Relaxed structures from a DFT study of an adlayer of OH on Sc/Si-terminated ScSi(010) (axes c < a < b)

They can include metastable forms and reference structures, such as a clean host or a free molecule. Learned potentials proposed many of the starting structures, and made any amorphous part.

A slab (H14O14Sc32Si32), relaxed in rev-vdW-DF2 with the first 32 atoms held:
92
Lattice="10.8048 0 0 -0.896 10.7675 0 0 0 25" pbc="T T F"
Sc 0.619 0.673 6
Sc 6.022 0.673 6
Sc 3.096 3.365 6
Sc 8.499 3.365 6
Sc 0.171 6.057 6
Sc 5.574 6.057 6
Sc 2.648 8.749 6
Sc 8.051 8.749 6
Si 3.321 0.673 6.562
Si 8.723 0.673 6.562
Si 0.395 3.365 6.562
Si 5.798 3.365 6.562
Si 2.873 6.057 6.562
Si 8.275 6.057 6.562
Si -0.053 8.749 6.562
Si 5.35 8.749 6.562
Si 4.559 2.019 8.182
Si 9.961 2.019 8.182
Si 1.634 4.711 8.182
Si 7.036 4.711 8.182
Si 4.111 7.403 8.182
Si 9.514 7.403 8.182
Si 1.186 10.095 8.182
Si 6.588 10.095 8.182
Sc 1.858 2.019 8.744
Sc 7.26 2.019 8.744
Sc 4.335 4.711 8.744
Sc 9.738 4.711 8.744
Sc 1.41 7.403 8.744
Sc 6.812 7.403 8.744
Sc 3.887 10.095 8.744
Sc 9.289 10.095 8.744
Sc 4.544 2.025 10.997
Sc 9.958 2.021 10.995
Sc 1.619 4.692 10.989
Sc 7.032 4.724 10.998
Sc 4.125 7.423 10.988
Sc 9.517 7.39 10.998
Sc 1.201 10.089 10.997
Sc 6.591 10.093 10.995
Si 7.254 2.022 11.368
Si 4.324 4.722 11.429
Si 1.42 7.393 11.429
Si 9.296 10.092 11.368
Si 1.841 1.999 11.541
Si 9.719 4.694 11.55
Si 6.83 7.42 11.55
Si 3.904 10.116 11.541
Si 0.575 0.534 12.996
Si 6.066 0.813 12.996
Si 8.358 3.308 13.006
Si 3.073 3.422 12.981
Si 0.241 6.04 12.976
Si 5.502 6.074 12.977
Si 2.671 8.693 12.981
Si 8.191 8.806 13.006
Sc 8.723 0.673 14.067
Sc 5.589 3.589 14.393
Sc 0.154 8.526 14.392
Sc 3.319 0.674 14.502
Sc 0.319 3.273 14.522
Sc 8.274 6.058 14.529
Sc 5.425 8.842 14.521
Sc 2.872 6.058 14.684
O 9.671 4.635 15.339
O 6.876 7.48 15.34
O 1.775 1.919 15.381
O 3.97 10.197 15.381
O 9.74 1.871 15.477
O 6.809 10.243 15.477
O 4.588 2.095 15.556
O 1.585 4.591 15.612
O 7.017 4.629 15.552
O 4.321 4.821 15.618
O 1.422 7.294 15.617
O 4.158 7.525 15.611
O 9.53 7.486 15.551
O 1.157 10.019 15.556
H 9.055 4.049 15.826
H 7.493 8.067 15.827
H 2.267 2.546 15.948
H 3.478 9.569 15.947
H 5.165 1.433 15.983
H 0.58 10.68 15.986
H 10.263 1.364 16.125
H 6.428 5.13 16.15
H 0.952 5.163 16.089
H 4.79 6.953 16.089
H 10.12 6.985 16.149
H 6.285 10.751 16.123
H 3.843 4.188 16.185
H 1.9 7.929 16.184

A slab (H14O14Sc32Si32), relaxed in rev-vdW-DF2 with the first 32 atoms held:
92
Lattice="10.8048 0 0 -0.896 10.7675 0 0 0 25" pbc="T T F"
Sc 0.619 0.673 6
Sc 6.022 0.673 6
Sc 3.096 3.365 6
Sc 8.499 3.365 6
Sc 0.171 6.057 6
Sc 5.574 6.057 6
Sc 2.648 8.749 6
Sc 8.051 8.749 6
Si 3.321 0.673 6.562
Si 8.723 0.673 6.562
Si 0.395 3.365 6.562
Si 5.798 3.365 6.562
Si 2.873 6.057 6.562
Si 8.275 6.057 6.562
Si -0.053 8.749 6.562
Si 5.35 8.749 6.562
Si 4.559 2.019 8.182
Si 9.961 2.019 8.182
Si 1.634 4.711 8.182
Si 7.036 4.711 8.182
Si 4.111 7.403 8.182
Si 9.514 7.403 8.182
Si 1.186 10.095 8.182
Si 6.588 10.095 8.182
Sc 1.858 2.019 8.744
Sc 7.26 2.019 8.744
Sc 4.335 4.711 8.744
Sc 9.738 4.711 8.744
Sc 1.41 7.403 8.744
Sc 6.812 7.403 8.744
Sc 3.887 10.095 8.744
Sc 9.289 10.095 8.744
Sc 4.56 2.022 11.002
Sc 9.962 2.022 11.001
Sc 1.657 4.712 11.004
Sc 7.06 4.712 11.005
Sc 4.111 7.408 11.005
Sc 9.514 7.408 11.005
Sc 1.168 10.093 11.005
Sc 6.57 10.094 11.004
Si 1.409 7.403 11.329
Si 6.812 7.403 11.329
Si 1.86 2.019 11.394
Si 7.262 2.019 11.392
Si 4.367 4.724 11.585
Si 9.769 4.723 11.585
Si 3.86 10.089 11.589
Si 9.262 10.088 11.588
Si 0.638 0.775 12.982
Si 6.045 0.775 12.983
Si 3.079 3.273 12.986
Si 8.482 3.269 12.987
Si 0.34 6.163 13.001
Si 5.741 6.163 13.001
Si 2.483 8.642 13.008
Si 7.883 8.644 13.008
Sc 3.113 5.955 14.283
Sc 8.516 5.956 14.278
Sc -0.262 8.897 14.283
Sc 5.143 8.898 14.288
Sc 3.163 0.723 14.626
Sc 8.563 0.728 14.638
Sc 0.55 3.306 14.63
Sc 5.952 3.31 14.626
O 4.531 4.736 15.346
O 9.933 4.736 15.34
O 3.72 10.107 15.311
O 9.122 10.108 15.31
O 4.061 7.44 15.483
O 9.462 7.44 15.48
O 4.522 2.047 15.618
O 9.923 2.05 15.632
O 1.824 4.826 15.561
O 7.227 4.83 15.556
O 1.06 9.907 15.553
O 6.462 9.909 15.562
O 1.813 1.968 15.71
O 7.212 1.975 15.715
H 3.191 9.434 15.789
H 8.593 9.435 15.789
H 3.939 4.197 15.908
H 9.342 4.195 15.902
H 1.119 5.344 15.993
H 6.521 5.347 15.988
H 5.121 1.447 16.103
H 10.52 1.451 16.12
H 4.588 6.899 16.101
H 9.989 6.897 16.095
H 0.465 10.373 16.173
H 5.865 10.371 16.182
H 2.405 2.498 16.277
H 7.804 2.506 16.281

A slab (H14O14Sc32Si32), relaxed in rev-vdW-DF2 with the first 32 atoms held:
92
Lattice="10.8048 0 0 -0.896 10.7675 0 0 0 25" pbc="T T F"
Sc 0.619 0.673 6
Sc 6.022 0.673 6
Sc 3.096 3.365 6
Sc 8.499 3.365 6
Sc 0.171 6.057 6
Sc 5.574 6.057 6
Sc 2.648 8.749 6
Sc 8.051 8.749 6
Si 3.321 0.673 6.562
Si 8.723 0.673 6.562
Si 0.395 3.365 6.562
Si 5.798 3.365 6.562
Si 2.873 6.057 6.562
Si 8.275 6.057 6.562
Si -0.053 8.749 6.562
Si 5.35 8.749 6.562
Si 4.559 2.019 8.182
Si 9.961 2.019 8.182
Si 1.634 4.711 8.182
Si 7.036 4.711 8.182
Si 4.111 7.403 8.182
Si 9.514 7.403 8.182
Si 1.186 10.095 8.182
Si 6.588 10.095 8.182
Sc 1.858 2.019 8.744
Sc 7.26 2.019 8.744
Sc 4.335 4.711 8.744
Sc 9.738 4.711 8.744
Sc 1.41 7.403 8.744
Sc 6.812 7.403 8.744
Sc 3.887 10.095 8.744
Sc 9.289 10.095 8.744
Sc 4.559 2.006 11.004
Sc 9.959 2.036 11.002
Sc 1.619 4.709 11.004
Sc 7.053 4.71 11.001
Sc 4.109 7.421 11.001
Sc 9.513 7.388 11.004
Sc 1.204 10.093 11.001
Sc 6.575 10.094 11.004
Si 1.857 2.018 11.422
Si 7.26 2.018 11.352
Si 1.409 7.402 11.353
Si 6.811 7.402 11.422
Si 4.333 4.71 11.478
Si 9.289 10.093 11.478
Si 9.739 4.713 11.638
Si 3.891 10.099 11.639
Si 0.64 0.696 12.953
Si 6.139 0.801 13.02
Si 8.388 3.245 13.023
Si 3.069 3.337 12.96
Si 5.595 6.081 12.953
Si 0.287 6.183 13.018
Si 2.539 8.63 13.022
Si 8.024 8.72 12.961
Sc 8.859 0.558 14.321
Sc 5.671 3.491 14.32
Sc 3.007 5.942 14.321
Sc -0.179 8.874 14.32
Sc 3.27 0.683 14.548
Sc 8.223 6.067 14.548
Sc 5.364 8.699 14.549
Sc 0.409 3.316 14.55
O 9.73 4.703 15.305
O 3.88 10.087 15.304
O 4.373 4.753 15.434
O 9.328 10.136 15.435
O 1.821 1.979 15.486
O 9.812 2.016 15.531
O 4.618 2.055 15.55
O 7.045 4.562 15.53
O 3.962 7.4 15.53
O 6.776 7.363 15.487
O 9.574 7.438 15.549
O 1.195 9.945 15.529
O 6.619 10.159 15.55
O 1.665 4.774 15.551
H 9.156 4.079 15.799
H 3.306 9.463 15.799
H 5.184 1.411 16.014
H 3.837 4.17 16.006
H 0.978 5.284 16.018
H 10.139 6.792 16.011
H 8.792 9.554 16.007
H 5.929 10.668 16.013
H 10.357 1.433 16.099
H 2.346 2.548 16.081
H 6.419 5.056 16.098
H 4.506 6.818 16.099
H 7.3 7.931 16.083
H 0.57 10.439 16.098

A slab (H14O14Sc32Si32), relaxed in rev-vdW-DF2 with the first 32 atoms held:
92
Lattice="10.8048 0 0 -0.896 10.7675 0 0 0 25" pbc="T T F"
Sc 0.619 0.673 6
Sc 6.022 0.673 6
Sc 3.096 3.365 6
Sc 8.499 3.365 6
Sc 0.171 6.057 6
Sc 5.574 6.057 6
Sc 2.648 8.749 6
Sc 8.051 8.749 6
Si 3.321 0.673 6.562
Si 8.723 0.673 6.562
Si 0.395 3.365 6.562
Si 5.798 3.365 6.562
Si 2.873 6.057 6.562
Si 8.275 6.057 6.562
Si -0.053 8.749 6.562
Si 5.35 8.749 6.562
Si 4.559 2.019 8.182
Si 9.961 2.019 8.182
Si 1.634 4.711 8.182
Si 7.036 4.711 8.182
Si 4.111 7.403 8.182
Si 9.514 7.403 8.182
Si 1.186 10.095 8.182
Si 6.588 10.095 8.182
Sc 1.858 2.019 8.744
Sc 7.26 2.019 8.744
Sc 4.335 4.711 8.744
Sc 9.738 4.711 8.744
Sc 1.41 7.403 8.744
Sc 6.812 7.403 8.744
Sc 3.887 10.095 8.744
Sc 9.289 10.095 8.744
Sc 4.596 2.03 10.993
Sc 9.976 2.012 11.009
Sc 1.63 4.701 11.006
Sc 7.038 4.71 11.017
Sc 4.067 7.413 11.01
Sc 9.485 7.383 10.987
Sc 1.185 10.069 10.963
Sc 6.581 10.112 10.998
Si 9.735 4.701 11.341
Si 4.332 4.715 11.426
Si 1.883 1.986 11.477
Si 6.779 7.403 11.455
Si 3.862 10.106 11.466
Si 9.301 10.075 11.455
Si 7.305 2.046 11.556
Si 1.364 7.391 11.566
Si 7.989 8.789 12.949
Si 0.683 0.58 12.972
Si 6.037 0.651 12.972
Si 3.143 3.366 12.955
Si 8.649 3.471 13.039
Si 0.06 5.918 12.992
Si 5.483 6.093 12.955
Si 2.601 8.808 13.026
Sc 3.548 0.846 14.322
Sc 8.012 6.176 14.289
Sc -0.303 8.533 14.281
Sc 0.622 3.09 14.353
Sc 8.847 0.621 14.538
Sc 5.874 3.476 14.505
Sc 2.779 6.049 14.509
Sc 5.214 8.858 14.587
O 7.409 2.089 15.222
O 4.334 4.802 15.348
O 1.215 7.414 15.346
O 1.993 1.742 15.398
O 6.625 7.45 15.35
O 9.473 10.004 15.392
O 9.321 7.244 15.541
O 3.79 10.233 15.525
O 10.096 2.017 15.577
O 4.654 2.168 15.593
O 1.553 4.582 15.559
O 7.164 4.767 15.585
O 3.914 7.486 15.622
O 6.627 10.128 15.621
H 7.963 2.682 15.77
H 3.859 4.173 15.926
H 1.841 7.94 15.881
H 7.209 7.983 15.926
H 10.03 6.774 16.018
H 6.964 0.015 16.084
H -0.076 1.443 16.06
H 5.226 1.545 16.08
H 2.466 2.293 16.055
H 0.952 5.124 16.103
H 6.59 5.334 16.139
H 4.563 6.902 16.066
H 8.992 9.486 16.068
H 3.305 9.634 16.123

A slab (H16O16Sc32Si32), relaxed in rev-vdW-DF2 with the first 32 atoms held:
96
Lattice="10.8048 0 0 -0.896 10.7675 0 0 0 25" pbc="T T F"
Sc 0.619 0.673 6
Sc 6.022 0.673 6
Sc 3.096 3.365 6
Sc 8.499 3.365 6
Sc 0.171 6.057 6
Sc 5.574 6.057 6
Sc 2.648 8.749 6
Sc 8.051 8.749 6
Si 3.321 0.673 6.562
Si 8.723 0.673 6.562
Si 0.395 3.365 6.562
Si 5.798 3.365 6.562
Si 2.873 6.057 6.562
Si 8.275 6.057 6.562
Si -0.053 8.749 6.562
Si 5.35 8.749 6.562
Si 4.559 2.019 8.182
Si 9.961 2.019 8.182
Si 1.634 4.711 8.182
Si 7.036 4.711 8.182
Si 4.111 7.403 8.182
Si 9.514 7.403 8.182
Si 1.186 10.095 8.182
Si 6.588 10.095 8.182
Sc 1.858 2.019 8.744
Sc 7.26 2.019 8.744
Sc 4.335 4.711 8.744
Sc 9.738 4.711 8.744
Sc 1.41 7.403 8.744
Sc 6.812 7.403 8.744
Sc 3.887 10.095 8.744
Sc 9.289 10.095 8.744
Sc 4.556 2.021 11.009
Sc 9.958 2.021 11.009
Sc 1.636 4.708 11.009
Sc 7.039 4.708 11.009
Sc 4.108 7.405 11.009
Sc 9.511 7.405 11.009
Sc 1.188 10.092 11.008
Sc 6.591 10.092 11.008
Si 1.856 2.017 11.46
Si 7.258 2.017 11.46
Si 4.336 4.712 11.465
Si 9.739 4.712 11.465
Si 1.408 7.401 11.46
Si 6.81 7.401 11.46
Si 3.888 10.095 11.465
Si 9.291 10.096 11.465
Si 0.621 0.675 12.976
Si 6.023 0.674 12.976
Si 3.094 3.363 12.982
Si 8.496 3.363 12.982
Si 0.173 6.059 12.977
Si 5.575 6.059 12.976
Si 2.645 8.746 12.983
Si 8.049 8.747 12.982
Sc 3.317 0.675 14.598
Sc 8.719 0.674 14.597
Sc 0.397 3.364 14.597
Sc 5.799 3.363 14.596
Sc 2.869 6.058 14.599
Sc 8.271 6.058 14.597
Sc -0.051 8.747 14.599
Sc 5.351 8.747 14.597
O 1.82 1.979 15.447
O 7.222 1.978 15.446
O 4.37 4.748 15.434
O 9.771 4.748 15.434
O 1.372 7.362 15.448
O 6.775 7.362 15.446
O 3.921 10.132 15.434
O 9.323 10.133 15.435
O 4.519 2.055 15.664
O 9.921 2.055 15.664
O 1.673 4.673 15.668
O 7.076 4.673 15.666
O 4.071 7.439 15.666
O 9.472 7.438 15.665
O 1.226 10.057 15.669
O 6.628 10.056 15.667
H 2.34 2.546 16.048
H 7.743 2.544 16.048
H 3.849 4.181 16.035
H 9.25 4.182 16.035
H 7.296 7.928 16.047
H 3.4 9.565 16.034
H 8.802 9.567 16.036
H 5.16 1.465 16.108
H 10.563 1.465 16.107
H 1.034 5.261 16.116
H 6.436 5.261 16.113
H 10.113 6.848 16.109
H 4.712 6.85 16.11
H 1.892 7.928 16.05
H 0.587 10.645 16.118
H 5.988 10.644 16.115

A slab (H16O16Sc32Si32), relaxed in rev-vdW-DF2 with the first 32 atoms held:
96
Lattice="10.8048 0 0 -0.896 10.7675 0 0 0 25" pbc="T T F"
Sc 0.619 0.673 6
Sc 6.022 0.673 6
Sc 3.096 3.365 6
Sc 8.499 3.365 6
Sc 0.171 6.057 6
Sc 5.574 6.057 6
Sc 2.648 8.749 6
Sc 8.051 8.749 6
Si 3.321 0.673 6.562
Si 8.723 0.673 6.562
Si 0.395 3.365 6.562
Si 5.798 3.365 6.562
Si 2.873 6.057 6.562
Si 8.275 6.057 6.562
Si -0.053 8.749 6.562
Si 5.35 8.749 6.562
Si 4.559 2.019 8.182
Si 9.961 2.019 8.182
Si 1.634 4.711 8.182
Si 7.036 4.711 8.182
Si 4.111 7.403 8.182
Si 9.514 7.403 8.182
Si 1.186 10.095 8.182
Si 6.588 10.095 8.182
Sc 1.858 2.019 8.744
Sc 7.26 2.019 8.744
Sc 4.335 4.711 8.744
Sc 9.738 4.711 8.744
Sc 1.41 7.403 8.744
Sc 6.812 7.403 8.744
Sc 3.887 10.095 8.744
Sc 9.289 10.095 8.744
Sc 4.552 2.008 10.997
Sc 1.641 4.722 10.997
Sc 4.107 7.406 10.969
Sc 9.524 7.411 10.997
Sc 1.19 10.092 10.969
Sc 6.578 10.086 10.997
Sc 9.936 2.042 11.065
Sc 7.062 4.687 11.066
Si 1.426 7.421 11.417
Si 3.871 10.077 11.417
Si 1.851 2.021 11.458
Si 7.228 1.983 11.47
Si 4.343 4.71 11.457
Si 9.771 4.747 11.47
Si 6.814 7.396 11.459
Si 9.288 10.101 11.457
Si 0.696 0.601 12.964
Si 5.968 0.615 12.956
Si 3.097 3.366 12.961
Si 0.225 6.115 12.956
Si 5.496 6.127 12.965
Si 2.649 8.749 12.967
Si 8.052 8.749 12.962
Si 8.499 3.365 13.117
Sc 8.952 0.529 14.366
Sc 0.559 3.148 14.367
Sc 5.634 3.583 14.369
Sc 8.047 6.2 14.364
O 7.595 2.382 14.539
O 9.404 4.348 14.539
Sc 3.432 0.649 14.602
Sc 2.762 6.08 14.603
Sc -0.022 8.64 14.604
Sc 5.318 8.858 14.602
H 7.877 2.689 15.427
H 9.122 4.041 15.427
O 1.929 1.914 15.463
O 4.265 4.817 15.466
O 6.702 7.463 15.462
O 9.4 10.035 15.466
O 9.972 2.01 15.561
O 4.698 2.131 15.587
O 1.494 4.599 15.587
O 7.026 4.721 15.562
O 1.307 7.291 15.619
O 9.412 7.255 15.586
O 4.005 7.501 15.61
O 1.292 9.997 15.61
O 3.991 10.208 15.62
O 6.689 10.243 15.586
H 5.268 1.508 16.074
H 10.562 1.464 16.116
H 2.38 2.54 16.059
H 3.814 4.191 16.063
H 0.923 5.221 16.073
H 6.437 5.267 16.117
H 10.08 6.739 16.075
H 4.643 6.915 16.063
H 7.292 7.963 16.057
H 8.811 9.536 16.062
H 0.656 10.584 16.063
H 6.021 10.758 16.074
H 1.856 7.888 16.164
H 3.443 9.611 16.166

A slab (H16O16Sc32Si32), relaxed in rev-vdW-DF2 with the first 32 atoms held:
96
Lattice="10.8048 0 0 -0.896 10.7675 0 0 0 25" pbc="T T F"
Sc 0.619 0.673 6
Sc 6.022 0.673 6
Sc 3.096 3.365 6
Sc 8.499 3.365 6
Sc 0.171 6.057 6
Sc 5.574 6.057 6
Sc 2.648 8.749 6
Sc 8.051 8.749 6
Si 3.321 0.673 6.562
Si 8.723 0.673 6.562
Si 0.395 3.365 6.562
Si 5.798 3.365 6.562
Si 2.873 6.057 6.562
Si 8.275 6.057 6.562
Si -0.053 8.749 6.562
Si 5.35 8.749 6.562
Si 4.559 2.019 8.182
Si 9.961 2.019 8.182
Si 1.634 4.711 8.182
Si 7.036 4.711 8.182
Si 4.111 7.403 8.182
Si 9.514 7.403 8.182
Si 1.186 10.095 8.182
Si 6.588 10.095 8.182
Sc 1.858 2.019 8.744
Sc 7.26 2.019 8.744
Sc 4.335 4.711 8.744
Sc 9.738 4.711 8.744
Sc 1.41 7.403 8.744
Sc 6.812 7.403 8.744
Sc 3.887 10.095 8.744
Sc 9.289 10.095 8.744
Sc 4.554 2.011 11.013
Sc 9.957 2.028 11.017
Sc 1.644 4.707 11.012
Sc 7.046 4.708 11.017
Sc 4.112 7.394 11.008
Sc 9.509 7.412 11.012
Sc 1.177 10.094 11.008
Sc 6.58 10.089 11.013
Si 1.853 2.014 11.409
Si 7.258 2.016 11.447
Si 1.418 7.411 11.37
Si 6.808 7.398 11.409
Si 4.34 4.698 11.525
Si 9.749 4.723 11.509
Si 3.874 10.08 11.512
Si 9.276 10.098 11.524
Si 0.659 0.707 12.98
Si 6.034 0.686 12.98
Si 3.045 3.316 12.993
Si 8.482 3.347 12.996
Si 0.241 6.133 12.951
Si 5.605 6.099 12.98
Si 2.59 8.685 12.983
Si 8.006 8.693 12.993
Sc 8.637 0.648 14.577
Sc 3.251 0.654 14.615
Sc 5.78 3.277 14.577
Sc 2.749 6.055 14.628
Sc -0.045 8.625 14.628
Sc 5.336 8.678 14.616
Sc 0.356 3.187 14.669
Sc 8.101 6.003 14.669
O 9.796 4.774 15.184
O 4.303 4.704 15.307
H -0.354 5.486 15.334
O 9.285 10.062 15.308
O 3.873 10.079 15.361
O 7.209 1.963 15.486
O 1.782 1.871 15.599
O 6.671 7.315 15.6
O 9.877 1.946 15.697
O 4.49 2.014 15.672
O 1.656 4.561 15.716
O 6.97 4.62 15.697
O 1.282 7.264 15.658
O 3.995 7.402 15.67
O 9.363 7.412 15.717
O 1.195 9.979 15.669
O 6.59 10.025 15.672
H 3.758 4.115 15.866
H 3.333 9.493 15.928
H 8.743 9.47 15.867
H 7.758 2.56 16.034
H 10.481 1.312 16.134
H 5.125 1.433 16.134
H 6.289 5.169 16.134
H 4.643 6.822 16.118
H 0.564 10.576 16.118
H 5.959 10.611 16.134
H 2.3 2.45 16.189
H 1.809 7.837 16.247
H 7.206 7.879 16.19
H 1.209 5.057 16.427
H 9.894 7.008 16.428

A slab (H16O16Sc32Si32), relaxed in rev-vdW-DF2 with the first 32 atoms held:
96
Lattice="10.8048 0 0 -0.896 10.7675 0 0 0 25" pbc="T T F"
Sc 0.619 0.673 6
Sc 6.022 0.673 6
Sc 3.096 3.365 6
Sc 8.499 3.365 6
Sc 0.171 6.057 6
Sc 5.574 6.057 6
Sc 2.648 8.749 6
Sc 8.051 8.749 6
Si 3.321 0.673 6.562
Si 8.723 0.673 6.562
Si 0.395 3.365 6.562
Si 5.798 3.365 6.562
Si 2.873 6.057 6.562
Si 8.275 6.057 6.562
Si -0.053 8.749 6.562
Si 5.35 8.749 6.562
Si 4.559 2.019 8.182
Si 9.961 2.019 8.182
Si 1.634 4.711 8.182
Si 7.036 4.711 8.182
Si 4.111 7.403 8.182
Si 9.514 7.403 8.182
Si 1.186 10.095 8.182
Si 6.588 10.095 8.182
Sc 1.858 2.019 8.744
Sc 7.26 2.019 8.744
Sc 4.335 4.711 8.744
Sc 9.738 4.711 8.744
Sc 1.41 7.403 8.744
Sc 6.812 7.403 8.744
Sc 3.887 10.095 8.744
Sc 9.289 10.095 8.744
Sc 4.574 2.026 11.005
Sc 9.965 2.03 10.982
Sc 1.639 4.699 11.001
Sc 7.047 4.715 10.982
Sc 4.102 7.418 11.047
Sc 9.5 7.407 11.002
Sc 1.202 10.087 11.046
Sc 6.594 10.11 11.005
Si 4.349 4.72 11.436
Si 9.733 4.706 11.41
Si 1.382 7.372 11.435
Si 9.298 10.11 11.437
Si 1.872 2.023 11.488
Si 7.276 2.036 11.463
Si 6.814 7.416 11.489
Si 3.922 10.132 11.471
Si 0.136 6.018 12.941
Si 0.561 0.72 12.97
Si 6.054 0.709 12.987
Si 3.138 3.385 12.977
Si 8.526 3.395 12.974
Si 5.624 6.003 12.97
Si 2.582 8.677 13.011
Si 8.067 8.792 12.976
Sc 3.153 5.963 14.44
Sc -0.17 9.021 14.438
Sc 3.317 0.773 14.492
Sc 5.449 8.755 14.49
Sc 8.737 0.75 14.617
Sc 5.872 3.386 14.617
Sc 0.432 3.512 14.596
Sc 8.418 6.107 14.597
O 1.774 7.801 14.569
O 3.865 10.071 15.178
O 1.848 2.099 15.401
O 6.892 7.401 15.4
H 2.165 8.229 15.363
O 7.247 2.005 15.531
O 4.499 4.74 15.542
O 9.305 10.261 15.54
O 9.95 2.175 15.638
O 7.191 4.713 15.639
O 1.768 4.879 15.603
O 9.885 4.872 15.579
O 4.153 7.439 15.594
O 9.668 7.551 15.604
O 1.217 10.14 15.594
O 6.616 10.079 15.65
O 4.54 2.045 15.651
H 3.459 9.626 15.946
H 2.421 2.631 15.986
H 7.374 8.018 15.984
H 5.199 1.47 16.084
H 10.589 1.592 16.094
H 7.787 2.591 16.096
H 9.347 4.288 16.149
H 6.556 5.301 16.094
H 1.096 5.405 16.075
H -0.555 6.925 16.076
H 4.781 6.893 16.107
H 0.621 10.721 16.105
H 5.989 10.687 16.084
H 3.961 4.204 16.154
H 8.817 9.68 16.153

A slab (H17O17Sc32Si32), relaxed in rev-vdW-DF2 with the first 32 atoms held:
98
Lattice="10.8048 0 0 -0.896 10.7675 0 0 0 25" pbc="T T F"
Sc 0.619 0.673 6
Sc 6.022 0.673 6
Sc 3.096 3.365 6
Sc 8.499 3.365 6
Sc 0.171 6.057 6
Sc 5.574 6.057 6
Sc 2.648 8.749 6
Sc 8.051 8.749 6
Si 3.321 0.673 6.562
Si 8.723 0.673 6.562
Si 0.395 3.365 6.562
Si 5.798 3.365 6.562
Si 2.873 6.057 6.562
Si 8.275 6.057 6.562
Si -0.053 8.749 6.562
Si 5.35 8.749 6.562
Si 4.559 2.019 8.182
Si 9.961 2.019 8.182
Si 1.634 4.711 8.182
Si 7.036 4.711 8.182
Si 4.111 7.403 8.182
Si 9.514 7.403 8.182
Si 1.186 10.095 8.182
Si 6.588 10.095 8.182
Sc 1.858 2.019 8.744
Sc 7.26 2.019 8.744
Sc 4.335 4.711 8.744
Sc 9.738 4.711 8.744
Sc 1.41 7.403 8.744
Sc 6.812 7.403 8.744
Sc 3.887 10.095 8.744
Sc 9.289 10.095 8.744
Sc 4.564 2.01 10.933
Sc 1.613 4.748 11.004
Sc 7.041 4.727 10.952
Sc 4.123 7.397 10.985
Sc 9.521 7.416 10.98
Sc 6.577 10.088 10.995
Sc 9.962 2.02 11.059
Sc 1.164 10.122 11.05
Si 1.89 2.011 11.44
Si 9.731 4.732 11.412
Si 6.828 7.401 11.366
Si 3.885 10.081 11.364
Si 7.238 2.012 11.548
Si 4.408 4.701 11.524
Si 1.426 7.431 11.539
Si 9.263 10.068 11.47
Si 3.032 3.416 12.932
Si 7.972 8.711 12.95
Si 5.921 0.591 12.97
Si 8.441 3.508 12.955
Si 0.107 6.068 12.969
Si 5.621 6.191 12.97
Si 2.738 8.822 12.992
Si 0.543 0.734 13.105
O 3.929 2.618 14.236
Sc 0.092 8.652 14.219
Sc 8.52 0.97 14.336
Sc 0.146 3.593 14.364
Sc 5.946 3.768 14.395
O 1.425 1.63 14.489
Sc 2.894 6.09 14.494
O 9.549 10.499 14.496
Sc 8.32 6.315 14.645
Sc 5.46 8.842 14.671
Sc 3.465 0.433 14.857
H 3.636 2.893 15.154
O 7.016 2.208 15.315
H 1.043 1.458 15.378
O 4.356 4.765 15.388
O 1.483 7.393 15.358
H -0.885 10.686 15.387
O 1.621 4.596 15.513
O 9.666 4.841 15.546
O 9.894 2.098 15.551
O 4.199 7.368 15.608
O 9.64 7.659 15.621
O 1.019 10.007 15.642
O 6.743 10.324 15.617
O 7.041 4.971 15.682
O 6.938 7.647 15.664
O 3.995 10.002 15.783
H 6.517 1.614 15.906
H 0.874 6.882 15.924
H 4.783 5.412 15.981
H 9.354 2.667 16.131
H 2.212 4.08 16.095
H 7.692 4.403 16.137
H 10.276 5.309 16.145
H 3.589 7.963 16.087
H 8.994 8.191 16.119
H 7.338 9.706 16.08
H 6.427 7.029 16.223
H 1.446 9.319 16.19
O 3.559 1.635 16.459
H 4.456 10.483 16.494
H 3.331 1.406 17.372
